Relaxed structures: Fdd2 Ba3P4(010) on R-3m Sr2NBr(10-14)

3 cells of Ba3P4(010) on 4 of Sr2NBr(10-14), with [101] along [1-210]; the film is strained by +1.8% and −3.9% in the plane and +0.9% along its normal. The learned potential PET-MAD placed the film on the substrate, for up to three pairs of terminations. DFT then relaxed up to 6 Å on each side of the interface, with the rest of the substrate held and the rest of the film rigid, and the same atoms of each slab alone.

The interface (45 Ba, 28 Br, 28 N, 60 P and 56 Sr atoms), relaxed in r2SCAN+rVV10:
217
Lattice="7.8461 0 0 0 17.1536 0 0 0 56" pbc="T T F"
Br 3.918 2.003 7.117
Br 7.841 2.003 7.117
Sr 1.963 4.688 7.141
Sr 5.886 4.688 7.141
Br 3.918 10.58 7.117
Br 7.841 10.58 7.117
Sr 1.963 13.265 7.141
Sr 5.886 13.265 7.141
N 3.92 6.227 7.551
N 7.843 6.227 7.551
Sr 1.958 8.01 7.587
Sr 5.881 8.01 7.587
N 3.92 14.804 7.551
N 7.843 14.804 7.551
Sr 1.958 16.586 7.587
Sr 5.881 16.586 7.587
Sr 3.919 6.427 10.022
Sr 7.842 6.427 10.022
Sr 3.919 15.004 10.022
Sr 7.842 15.004 10.022
Br 1.96 3.846 10.2
Br 5.883 3.846 10.2
N 1.958 8.18 10.212
N 5.882 8.18 10.212
Br 1.96 12.422 10.2
Br 5.883 12.422 10.2
N 1.958 16.757 10.212
N 5.882 16.757 10.212
Sr 0.001 1.31 10.428
Sr 3.924 1.31 10.428
Sr 0.001 9.887 10.428
Sr 3.924 9.887 10.428
Sr 1.962 8.246 12.834
Sr 5.885 8.246 12.834
Sr 1.962 16.823 12.834
Sr 5.885 16.823 12.834
N 0 1.399 13.092
N 3.923 1.399 13.092
Br 0 5.688 13.092
Br 3.923 5.688 13.092
N 0 9.976 13.092
N 3.923 9.976 13.092
Br 0 14.264 13.092
Br 3.923 14.264 13.092
Sr 1.962 3.128 13.35
Sr 5.885 3.128 13.35
Sr 1.962 11.705 13.35
Sr 5.885 11.705 13.35
Sr 0 1.464 15.719
Sr 3.923 1.464 15.719
Sr 0 10.041 15.719
Sr 3.923 10.041 15.719
N 1.962 3.193 15.977
N 5.885 3.193 15.977
Br 1.962 7.482 15.977
Br 5.885 7.482 15.977
N 1.962 11.77 15.977
N 5.885 11.77 15.977
Br 1.962 16.059 15.977
Br 5.885 16.059 15.977
Sr 0 4.923 16.235
Sr 3.923 4.923 16.235
Sr 0 13.5 16.235
Sr 3.923 13.5 16.235
Sr 1.962 3.259 18.604
Sr 5.885 3.259 18.604
Sr 1.962 11.835 18.604
Sr 5.885 11.835 18.604
Br 0 0.7 18.862
Br 3.923 0.7 18.862
N 0 4.988 18.862
N 3.923 4.988 18.862
Br 0 9.276 18.862
Br 3.923 9.276 18.862
N 0 13.565 18.862
N 3.923 13.565 18.862
Sr 1.962 6.717 19.12
Sr 5.885 6.717 19.12
Sr 1.962 15.294 19.12
Sr 5.885 15.294 19.12
Sr 0.019 5.035 21.449
Sr 3.918 5.04 21.447
Sr 7.831 13.662 21.541
Sr 3.916 13.668 21.578
Br 5.885 2.529 21.679
N 5.9 6.748 21.681
N 1.975 6.775 21.709
Br 1.954 2.526 21.845
Sr 0.014 8.551 21.817
Br 2.014 11.071 21.757
Br 5.839 11.087 21.806
N 1.917 15.386 21.838
N 5.887 15.368 21.787
Sr 3.964 8.459 21.987
Sr 3.886 17.09 21.999
Sr 7.823 17.133 22.08
Sr 1.85 6.827 24.235
Sr 6.051 6.802 24.22
N 7.837 8.624 24.218
N 3.917 0.099 24.481
Br 3.913 4.557 24.519
Sr 1.887 15.584 24.463
Sr 5.726 1.916 24.642
Br 0.017 12.748 24.633
Sr 5.844 15.523 24.58
N 4.029 8.42 24.66
N 7.747 0.256 24.751
Sr 1.955 10.047 24.816
Sr 5.988 10.148 24.839
Br 3.792 12.914 24.95
Br 0.086 4.307 25.035
Sr 2.19 1.695 25.312
Ba 4.01 7.208 27.177
Ba 6.93 0.746 27.435
P 4.41 3.084 27.446
Ba 1.562 12.603 27.609
P 6.957 14.839 27.664
P 1.643 9.438 27.755
P 6.958 6.612 28.728
P 1.18 7.514 28.794
P 1.896 0.796 28.926
P 3.974 1.647 29.045
P 4.441 12.223 29.041
P 6.491 13.138 28.981
Ba 1.829 4.122 29.051
Ba 4.322 15.545 29.206
Ba 6.884 9.896 29.344
P 5.4 7.291 30.222
P 0.303 1.635 30.307
Ba 5.642 4.052 30.368
P 2.874 13.047 30.447
Ba 0.406 15.502 30.536
Ba 3.021 9.739 30.555
Ba 0.321 6.907 31.978
Ba 2.984 1.227 32.058
Ba 5.602 12.668 32.099
P 2.878 4.518 32.181
P 0.252 10.221 32.226
P 5.492 15.955 32.213
P 4.449 3.7 33.542
P 1.833 9.417 33.542
P 7.064 15.135 33.542
Ba 6.859 1.253 33.593
Ba 4.244 6.971 33.593
Ba 1.629 12.688 33.593
P 6.525 4.587 33.654
P 3.91 10.305 33.654
P 1.294 16.023 33.654
P 1.756 0.583 34.99
P 6.986 6.301 34.99
P 4.371 12.019 34.99
Ba 1.534 4.011 35.1
Ba 6.764 9.728 35.1
Ba 4.149 15.446 35.1
Ba 5.455 4.011 36.678
Ba 2.839 9.729 36.678
Ba 0.224 15.446 36.678
P 5.677 0.582 36.79
P 3.061 6.3 36.79
P 0.446 12.018 36.79
P 2.594 4.583 38.121
P 7.825 10.301 38.121
P 5.21 16.019 38.121
Ba 2.933 1.251 38.188
P 0.519 3.695 38.234
Ba 0.317 6.969 38.188
P 5.749 9.413 38.234
Ba 5.548 12.686 38.188
P 3.134 15.131 38.234
P 6.799 4.505 39.587
P 4.183 10.223 39.587
P 1.568 15.941 39.587
Ba 6.927 1.22 39.703
Ba 4.311 6.938 39.703
Ba 1.696 12.655 39.703
Ba 1.696 4.08 41.269
Ba 6.927 9.797 41.269
Ba 4.311 15.515 41.269
P 4.185 1.649 41.389
P 1.57 7.367 41.389
P 6.801 13.085 41.389
P 5.756 0.841 42.737
P 3.141 6.559 42.737
P 0.525 12.276 42.737
P 7.833 1.728 42.848
Ba 5.551 4.112 42.788
P 5.217 7.446 42.848
Ba 2.936 9.829 42.788
P 2.602 13.164 42.848
Ba 0.321 15.547 42.788
P 0.447 3.442 44.185
P 5.678 9.16 44.185
P 3.062 14.878 44.185
Ba 2.863 1.185 44.33
Ba 0.248 6.903 44.33
Ba 5.479 12.621 44.33
Ba 6.745 1.094 45.868
Ba 4.13 6.812 45.868
Ba 1.515 12.53 45.868
P 4.403 3.443 46.083
P 1.788 9.161 46.083
P 7.019 14.879 46.083
Ba 1.498 4.014 47.178
Ba 6.729 9.732 47.178
Ba 4.113 15.45 47.178
P 1.819 0.835 47.427
P 7.05 6.553 47.427
P 4.435 12.271 47.427
P 3.899 1.725 47.465
P 1.284 7.443 47.465
P 6.514 13.161 47.465
P 0.225 1.573 48.782
P 5.455 7.291 48.782
P 2.84 13.009 48.782
Ba 5.756 3.98 48.893
Ba 3.14 9.698 48.893
Ba 0.525 15.416 48.893

The strained slab of Fdd2 Ba3P4(010) alone (45 Ba and 60 P atoms), relaxed in r2SCAN+rVV10:
105
Lattice="7.8461 0 0 0 17.1536 0 0 0 34.56" pbc="T T F"
Ba 6.774 1.03 6.548
Ba 4.159 6.748 6.547
Ba 1.543 12.466 6.548
P 4.423 3.466 6.7
P 1.807 9.184 6.701
P 7.038 14.902 6.701
P 1.865 0.809 7.994
P 3.925 1.764 8.026
P 7.096 6.527 7.994
P 1.31 7.482 8.026
P 4.48 12.245 7.994
P 6.54 13.2 8.026
Ba 1.747 4.128 8.28
Ba 6.977 9.846 8.28
Ba 4.362 15.564 8.28
P 0.243 1.589 9.375
P 5.474 7.307 9.374
P 2.859 13.025 9.375
Ba 5.664 4.039 9.596
Ba 3.049 9.757 9.596
Ba 0.433 15.475 9.596
Ba 2.968 1.22 11.128
Ba 0.353 6.938 11.128
Ba 5.584 12.656 11.128
P 2.871 4.521 11.295
P 0.256 10.238 11.295
P 5.487 15.956 11.295
P 4.445 3.703 12.633
P 1.829 9.421 12.633
P 7.06 15.139 12.633
Ba 6.856 1.256 12.684
P 6.521 4.59 12.744
Ba 4.24 6.974 12.684
P 3.906 10.308 12.744
Ba 1.625 12.692 12.684
P 1.291 16.026 12.744
P 1.752 0.586 14.081
P 6.983 6.304 14.081
P 4.367 12.022 14.081
Ba 1.53 4.014 14.191
Ba 6.761 9.732 14.191
Ba 4.145 15.45 14.191
Ba 5.451 4.014 15.769
Ba 2.836 9.732 15.769
Ba 0.22 15.45 15.769
P 5.673 0.586 15.88
P 3.058 6.303 15.88
P 0.442 12.021 15.88
P 2.591 4.587 17.212
P 7.821 10.305 17.212
P 5.206 16.023 17.212
Ba 2.929 1.254 17.279
P 0.515 3.698 17.324
Ba 0.313 6.972 17.279
P 5.746 9.416 17.324
Ba 5.544 12.69 17.279
P 3.13 15.134 17.324
P 6.795 4.509 18.678
P 4.179 10.227 18.678
P 1.564 15.944 18.678
Ba 6.923 1.223 18.794
Ba 4.308 6.941 18.794
Ba 1.692 12.659 18.794
Ba 1.692 4.083 20.36
Ba 6.923 9.801 20.36
Ba 4.308 15.518 20.36
P 4.182 1.652 20.48
P 1.566 7.37 20.48
P 6.797 13.088 20.48
P 5.753 0.844 21.827
P 3.137 6.562 21.827
P 0.522 12.28 21.827
P 7.829 1.731 21.939
Ba 5.548 4.115 21.878
P 5.214 7.449 21.939
Ba 2.933 9.833 21.878
P 2.598 13.167 21.939
Ba 0.317 15.551 21.878
P 0.443 3.445 23.276
P 5.674 9.163 23.276
P 3.058 14.881 23.276
Ba 2.86 1.188 23.42
Ba 0.244 6.906 23.42
Ba 5.475 12.624 23.42
Ba 6.742 1.097 24.959
Ba 4.126 6.815 24.959
Ba 1.511 12.533 24.959
P 4.4 3.446 25.173
P 1.784 9.164 25.173
P 7.015 14.882 25.173
Ba 1.494 4.017 26.268
Ba 6.725 9.735 26.268
Ba 4.109 15.453 26.268
P 1.816 0.838 26.518
P 7.046 6.556 26.518
P 4.431 12.274 26.518
P 3.895 1.729 26.556
P 1.28 7.447 26.556
P 6.511 13.164 26.556
P 0.221 1.576 27.873
P 5.452 7.294 27.873
P 2.836 13.012 27.873
Ba 5.752 3.983 27.984
Ba 3.137 9.701 27.984
Ba 0.521 15.419 27.984
